Relaxed structures: amorphous C84Si16 at 2.243 g/cm³

A learned potential made each cell by melting and quenching, and DFT then relaxed it at 0 K.

A cell of the glass, at a fixed density (C84Si16), relaxed in r2SCAN+rVV10:
100
Lattice="10.2586 0 0 0 10.2586 0 0 0 10.2586" pbc="T T T"
C 8.477 0.049 0.175
C 2.099 0.619 0.183
C 9.885 10.136 0.296
C 4.608 3.398 0.36
C 6.416 1.221 0.523
C 9.812 6.447 0.613
C 7.58 9.317 0.595
C 0.102 8.881 0.729
C 6.154 9.856 0.72
C 8.948 2.962 0.771
C 9.457 7.795 0.795
C 9.883 4.094 0.894
C 3.243 5.344 0.944
C 8.041 8.009 0.913
C 1.646 8.681 0.914
C 9.05 5.421 1.107
C 1.879 6.034 1.189
C 5.22 4.208 1.307
C 2.387 9.977 1.279
C 7.224 6.923 1.366
C 4.483 5.477 1.563
Si 5.346 7.171 1.557
C 2.042 7.479 1.672
C 7.822 5.692 1.797
C 6.821 1.63 1.993
C 0.277 4.19 2.247
C 6.04 9.645 2.217
Si 8.638 2.281 2.338
C 1.31 5.187 2.391
C 3.01 10.173 2.526
Si 5.723 2.986 2.554
C 6.588 0.462 2.878
C 5.889 8.411 2.889
C 2.473 7.74 2.975
C 4.201 2.274 3.332
C 9.861 3.495 3.283
C 2.859 9.031 3.383
C 3.635 1.015 3.47
Si 7.206 5.2 3.528
C 1.653 5.554 3.69
C 2.384 6.759 4.022
C 6.483 3.625 4.148
C 6.599 8.186 4.102
C 6.952 0.383 4.209
C 6.736 6.753 4.517
C 0.067 3.709 4.641
C 3.246 9.317 4.698
C 3.693 0.38 4.803
Si 4.74 3.245 4.823
C 1.052 4.842 4.774
C 7.166 9.333 4.832
Si 6.88 1.783 5.369
C 2.743 7.104 5.352
C 6.206 6.317 5.655
C 3.234 8.384 5.748
C 10.037 3.075 5.862
C 4.358 0.744 6.007
C 1.423 5.204 6.047
C 7.901 9.478 6.065
C 5.153 1.993 6.155
Si 3.982 4.848 6.234
C 2.54 6.079 6.359
C 5.58 5.754 6.63
C 7.828 0.619 6.654
Si 8.857 2.204 6.92
C 3.664 8.863 7.047
C 4.307 10.108 7.12
Si 0.703 4.017 7.169
C 8.345 8.498 7.171
C 9.529 8.024 7.593
C 3.727 3.936 7.841
Si 5.071 2.608 7.972
C 2.252 3.491 8.103
C 7.2 8.593 8.145
Si 2.839 6.46 8.205
Si 6.89 0.258 8.264
C 0.342 7.739 8.291
C 3.469 8.19 8.361
C 4.962 0.173 8.461
Si 7.827 3.929 8.518
Si 5.972 5.777 8.479
C 9.623 2.523 8.738
C 9.896 4.099 8.673
C 6.32 7.695 8.679
C 3.979 5.082 8.866
C 1.93 2.34 8.999
C 1.211 6.726 9.003
C 4.304 1.35 9.209
C 0.556 1.809 9.191
Si 1.799 8.519 9.208
C 2.87 1.385 9.591
C 1.976 3.775 9.605
Si 5.039 8.725 9.612
C 8.417 2.502 9.739
C 7.665 1.176 9.838
C 0.535 4.448 9.929
C 0.653 0.789 10.096
C 5.185 2.115 10.127
C 3.355 4.281 10.154
C 0.812 5.95 10.234

A cell of the glass, at a fixed density (C84Si16), relaxed in r2SCAN+rVV10:
100
Lattice="10.2586 0 0 0 10.2586 0 0 0 10.2586" pbc="T T T"
C 2.981 0.494 0.125
C 10.199 5.119 0.285
C 8.815 4.901 0.414
C 0.602 10.04 0.467
C 4.44 6.89 0.63
C 8.292 9.561 0.605
C 2.133 6.084 0.971
Si 5.973 7.965 0.997
C 6.319 4.279 1.196
C 0.841 5.587 1.333
C 3.117 0.711 1.507
Si 4.251 2.145 1.596
Si 4.723 5.244 1.569
C 3.279 6.686 1.662
Si 7.882 5.231 1.919
C 0.853 10.122 1.889
C 7.956 10.151 1.878
C 7.332 6.98 2.155
C 5.594 9.174 2.295
C 2.102 0.257 2.394
C 6.622 10.153 2.485
C 8.948 0.675 2.686
Si 5.927 3.263 2.681
C 0.525 5.167 2.756
C 9.358 4.504 2.893
C 8.114 7.708 2.859
C 8.645 1.99 3.078
C 4.49 9.13 3.131
C 10.118 10.059 3.063
C 9.557 3.166 3.223
Si 3.2 7.655 3.235
C 1.481 4.067 3.346
C 4.817 4.712 3.331
C 6.408 0.896 3.448
Si 3.312 3.545 3.421
C 7.23 2.158 3.476
C 0.674 3.001 3.661
Si 0.957 6.806 3.784
Si 9.495 8.371 3.789
C 2.084 0.091 3.877
C 4.384 10.087 4.156
C 5.314 0.855 4.314
C 0.701 0.105 4.353
C 4.845 5.662 4.451
C 4.11 6.857 4.625
C 3.086 10.09 4.797
Si 0.682 1.82 5.063
Si 7.046 2.799 5.245
C 5.232 1.984 5.337
C 3.903 2.818 5.254
C 6.986 4.659 5.5
C 5.811 5.534 5.586
C 9.482 8.369 5.678
C 8.177 5.196 5.861
C 4.467 7.474 5.881
C 9.311 5.671 6.036
Si 4.311 4.445 6.06
Si 0.464 6.727 6.114
C 7.262 9.187 6.09
Si 0.778 9.321 6.096
C 2.821 9.536 6.209
Si 2.546 1.998 6.319
C 6.491 10.118 6.272
C 9.804 2.493 6.38
C 5.504 6.664 6.441
C 8.423 2.412 6.521
C 8.427 8.643 6.607
C 3.915 8.559 6.657
Si 5.574 1.175 7.059
C 1.791 3.362 7.258
C 2.799 0.343 7.417
C 0.385 3.203 7.368
C 3.827 4.855 7.681
C 7.862 2.712 7.82
C 4.661 8.996 7.832
C 5.502 6.745 7.886
C 0.471 9.707 7.892
C 2.503 4.375 7.977
C 4.235 0.274 8.099
C 8.39 8.802 8.059
C 6.568 2.282 8.198
C 5.745 8.178 8.314
C 9.992 3.858 8.434
C 1.646 10.218 8.42
C 4.54 5.902 8.452
C 8.651 3.519 8.68
C 9.576 9.345 8.719
C 7.148 8.639 8.815
C 1.832 4.981 9.043
C 0.493 4.681 9.312
C 4.099 0.934 9.501
C 6.032 2.655 9.481
C 3.939 6.173 9.719
C 1.749 0.034 9.846
C 8.058 4.063 9.816
C 2.593 5.774 9.923
C 4.836 1.992 10.035
C 9.573 9.665 10.131
C 6.748 3.652 10.204
C 7.203 8.866 10.188

A cell of the glass, at a fixed density (C84Si16), relaxed in r2SCAN+rVV10:
100
Lattice="10.2586 0 0 0 10.2586 0 0 0 10.2586" pbc="T T T"
C 8.533 7.941 0.255
C 8.703 4.706 0.494
C 10.157 5.074 0.474
C 9.403 9.045 0.519
C 6.239 6.796 0.563
C 4.786 6.981 0.78
C 4.168 9.321 0.807
C 5.596 3.007 1.001
C 1.726 6.663 0.994
C 3.691 1.426 1.102
C 7.41 7.597 1.074
C 8.031 3.848 1.349
C 0.497 6.016 1.404
Si 1.698 9.612 1.378
C 6.555 3.794 1.618
C 4.013 8.046 1.558
C 3.409 0.1 1.67
C 4.523 2.388 1.751
C 2.384 7.749 1.756
C 9.236 9.742 1.832
Si 7.922 0.959 1.934
C 8.67 2.698 2.058
Si 7.869 8.534 2.636
C 0.338 9.885 2.633
C 0.186 6.089 2.776
C 3.896 10.006 3.029
C 9.577 2.707 3.073
C 4.512 2.82 3.121
C 4.308 8.511 3.059
C 2.317 7.288 3.185
Si 5.849 4.131 3.3
C 9.395 5.339 3.488
C 10.009 3.956 3.654
C 1.26 6.437 3.709
Si 0.07 1.047 3.835
C 3.412 7.649 3.924
C 4.128 0.598 4.043
Si 0.581 8.411 4.037
Si 5.955 8.388 3.963
C 3.979 2.075 4.145
C 8.953 8.415 4.239
Si 7.366 0.855 4.367
C 0.931 4.021 4.375
C 8.55 5.895 4.425
C 7.144 3.763 4.583
C 1.634 5.247 4.634
Si 5.828 6.146 4.663
C 8.817 9.854 4.914
Si 1.526 2.408 5.127
C 7.565 2.59 5.147
C 8.683 7.248 5.059
C 7.515 5.107 5.16
Si 5.383 0.009 5.326
C 3.442 2.531 5.444
C 2.736 5.196 5.488
Si 3.667 6.836 5.612
Si 1.903 8.606 5.991
C 3.315 3.942 6.103
C 9.187 9.714 6.317
C 7.993 2.66 6.531
C 8.732 7.33 6.459
C 7.808 5.091 6.578
Si 4.145 1.345 6.883
C 1.024 2.214 6.878
C 9.57 0.664 6.966
C 0.681 0.77 7.037
C 1.772 10.09 6.955
C 9.283 8.536 7.079
C 7.73 3.911 7.222
C 8.703 1.773 7.306
C 8.337 6.221 7.254
C 3.572 3.85 7.477
C 2.784 0.426 7.852
C 0.744 3.005 7.862
C 4.63 2.85 7.966
C 9.575 8.522 8.503
C 3.143 4.739 8.572
C 8.429 6.29 8.64
C 7.536 3.865 8.656
C 5.996 3.618 8.803
C 0.135 3.472 8.934
Si 8.729 2.473 9.043
C 2.431 0.556 9.196
C 5.566 4.977 9.201
C 4.26 5.363 9.221
C 8.85 7.5 9.188
C 4.385 2.199 9.284
C 5.943 10.021 9.278
C 2.003 5.098 9.368
C 7.867 5.187 9.519
C 0.008 9.366 9.598
C 0.686 4.568 9.681
C 3.414 1.46 9.94
C 5.667 2.578 9.882
C 6.509 5.717 9.912
C 1.268 10.075 9.877
Si 6.961 1.058 10.042
C 3.898 6.305 10.188
C 5.111 9.608 10.151
C 2.463 6.139 10.252

A cell of the glass, at a fixed density (C84Si16), relaxed in r2SCAN+rVV10:
100
Lattice="10.2586 0 0 0 10.2586 0 0 0 10.2586" pbc="T T T"
C 8.721 8.955 0.006
C 5.966 7.26 0.139
Si 4.296 6.254 0.174
C 0.172 5.295 0.319
C 2.869 7.308 0.635
C 6.206 8.67 0.552
C 1.784 9.933 0.566
C 9.117 5.198 0.71
Si 0.163 8.926 0.787
C 7.557 9.151 0.828
C 5.105 9.516 0.755
Si 1.062 6.808 0.883
C 7.963 5.224 1.203
C 4.246 1.498 1.264
C 5.29 0.492 1.448
C 4.592 5.105 1.582
Si 6.327 5.83 1.607
Si 3.037 4.079 1.686
C 7.705 10.154 1.847
C 6.564 0.719 2.134
C 3.749 2.382 2.25
Si 1.673 0.041 2.456
C 9.005 0.186 2.459
Si 2.926 7.545 2.618
C 10.148 9.397 2.582
C 1.26 6.421 2.772
C 9.214 1.46 2.97
C 6.77 1.841 3
C 1.679 4.898 2.962
C 8.108 2.309 3.242
C 0.547 3.945 3.203
Si 4.67 6.154 3.208
Si 0.708 2.047 3.33
C 0.013 6.868 3.48
C 9.835 8.266 3.547
C 2.865 9.248 3.48
C 4.279 2.443 3.575
C 9.561 4.406 3.709
C 5.687 2.396 3.753
C 8.341 3.583 3.882
C 9.393 5.838 4.019
Si 2.993 4.945 4.376
C 8.834 8.563 4.504
C 7.239 4.035 4.671
C 8.221 6.223 4.708
C 3.418 9.302 4.705
C 3.634 3.159 4.791
C 6.02 3.316 4.772
C 1.395 1.781 5.035
C 7.988 7.559 4.968
C 7.2 5.344 5.163
C 8.373 9.745 5.172
C 2.542 2.388 5.538
C 4.874 3.761 5.474
C 6.866 8.108 5.652
C 6.038 5.826 5.809
C 5.777 7.255 5.848
C 4.428 7.636 5.813
C 4.016 9.043 5.892
C 7.117 9.482 5.885
Si 9.245 0.644 6.115
C 0.762 1.004 6.113
C 4.909 5.01 6.106
Si 3.415 6.167 6.289
C 6.648 0.22 6.873
C 2.529 2.184 6.976
C 7.764 1.114 7.126
Si 9.277 3.489 7.135
C 1.564 1.051 7.27
C 4.258 9.572 7.297
C 0.944 6.185 7.481
C 2.153 6.908 7.465
C 5.359 0.316 7.553
C 7.854 2.382 7.652
C 8.387 4.946 7.776
C 10.037 6.867 7.794
C 2.561 3.297 7.854
Si 1.025 4.34 7.9
C 2.177 8.28 7.872
C 8.739 6.268 7.985
C 6.753 3.19 8.103
C 7.089 4.55 8.21
C 0.968 8.999 8.212
C 10.028 8.216 8.275
C 3.454 8.986 8.254
C 4.938 1.39 8.411
C 1.333 0.242 8.455
C 5.457 2.743 8.465
C 7.928 7.182 8.711
C 6.215 5.475 8.804
C 4.533 3.756 8.931
C 8.768 8.322 9.033
C 4.891 5.091 9.106
C 3.124 3.263 9.243
C 6.722 6.728 9.263
C 1.957 0.553 9.657
Si 3.553 1.531 9.734
C 1.065 4.437 9.813
C 2.287 3.982 10.241
Si 3.395 8.954 10.221
